Relaxed surfaces of Hf2Al (I4/mcm)

Miller indices refer to the conventional cell with roughly a = 6.8 Å, c = 5.2 Å. A slab's termination, or an adsorbate's site, needn't be the most stable one. Unless it was free, the lattice is the bulk crystal's, which may come from another functional.

A (110) slab (4 Al and 8 Hf atoms), relaxed in RPBE with the first 6 atoms held:
12
Lattice="5.2754 0 0 2.6377 4.8813 0 0 0 23.2832" pbc="T T F"
Hf 5.275 0.967 6.404
Hf 5.275 3.914 6.404
Hf 2.638 2.441 7.51
Al 1.319 0 8.691
Al 3.957 0 8.691
Hf 5.275 2.441 9.652
Hf 2.638 0.974 11.202
Hf 2.638 3.907 11.202
Hf 5.275 2.441 12.538
Al 1.319 0 13.701
Al 3.957 0 13.701
Hf 2.638 2.441 14.083

A (110) slab (4 Al and 8 Hf atoms), relaxed in RPBE with the first 6 atoms held:
12
Lattice="5.2754 0 0 2.6377 4.8813 0 0 0 23.2832" pbc="T T F"
Hf 2.638 2.441 6.751
Al 1.319 0 7.138
Al 3.957 0 7.138
Hf 5.275 2.441 8.276
Hf 2.638 0.961 9.652
Hf 2.638 3.92 9.652
Hf 5.275 2.441 11.318
Al 1.319 0 12.075
Al 3.957 0 12.075
Hf 2.638 2.441 13.314
Hf 5.275 0.975 14.379
Hf 5.275 3.906 14.379

A (110) slab with O added as an adsorbate (12 Al, 24 Hf and 1 O atoms), relaxed in RPBE with the first 18 atoms held:
37
Lattice="7.9131 4.8813 0 -7.9131 4.8813 0 0 0 23.2832" pbc="T T F"
Hf -2.638 2.441 6.751
Hf 2.638 2.441 6.751
Hf 0 7.322 6.751
Al -6.594 4.881 7.138
Al -3.957 4.881 7.138
Al -1.319 4.881 7.138
Al 1.319 4.881 7.138
Al 3.957 4.881 7.138
Al 6.594 4.881 7.138
Hf 0 2.441 8.276
Hf -2.638 7.322 8.276
Hf 2.638 7.322 8.276
Hf -2.638 3.92 9.652
Hf 2.638 3.92 9.652
Hf -5.275 5.843 9.652
Hf 0 5.843 9.652
Hf 5.275 5.843 9.652
Hf 0 8.801 9.652
Hf -0.022 2.441 11.307
Hf -2.634 7.322 11.311
Hf 2.605 7.322 11.275
Al -6.603 4.9 12.072
Al -3.958 4.866 12.098
Al -1.325 4.87 12.066
Al 1.311 4.863 12.072
Al 3.955 4.897 12.098
Al 6.588 4.893 12.066
Hf 0.013 7.322 13.261
Hf -2.648 2.441 13.441
Hf 2.622 2.441 13.399
Hf -0.029 0.986 14.376
Hf -0.029 3.895 14.376
Hf 5.349 3.879 14.361
Hf -5.307 4.031 14.421
Hf 2.606 5.732 14.421
Hf -2.564 5.883 14.361
O 3.696 7.322 15.042

A (110) slab with O added as an adsorbate (12 Al, 24 Hf and 1 O atoms), relaxed in RPBE with the first 18 atoms held:
37
Lattice="7.9131 4.8813 0 -7.9131 4.8813 0 0 0 23.2832" pbc="T T F"
Hf -2.638 2.441 6.751
Hf 2.638 2.441 6.751
Hf 0 7.322 6.751
Al -6.594 4.881 7.138
Al -3.957 4.881 7.138
Al -1.319 4.881 7.138
Al 1.319 4.881 7.138
Al 3.957 4.881 7.138
Al 6.594 4.881 7.138
Hf 0 2.441 8.276
Hf -2.638 7.322 8.276
Hf 2.638 7.322 8.276
Hf -2.638 3.92 9.652
Hf 2.638 3.92 9.652
Hf -5.275 5.843 9.652
Hf 0 5.843 9.652
Hf 5.275 5.843 9.652
Hf 0 8.801 9.652
Hf -0.004 2.443 11.282
Hf -2.638 7.324 11.336
Hf 2.642 7.324 11.282
Al -6.594 4.883 12.039
Al 1.319 4.883 12.039
Al -3.951 4.872 12.086
Al -1.324 4.872 12.086
Al 3.962 4.894 12.086
Al 6.589 4.894 12.086
Hf 2.597 2.442 13.154
Hf 0.041 7.323 13.154
Hf -2.638 2.442 13.41
Hf 0.062 0.992 14.354
Hf -5.338 3.895 14.354
Hf 0.062 3.895 14.354
Hf 2.576 5.873 14.354
Hf 5.275 4.002 14.486
Hf -2.638 5.767 14.485
O -2.638 7.325 15.68
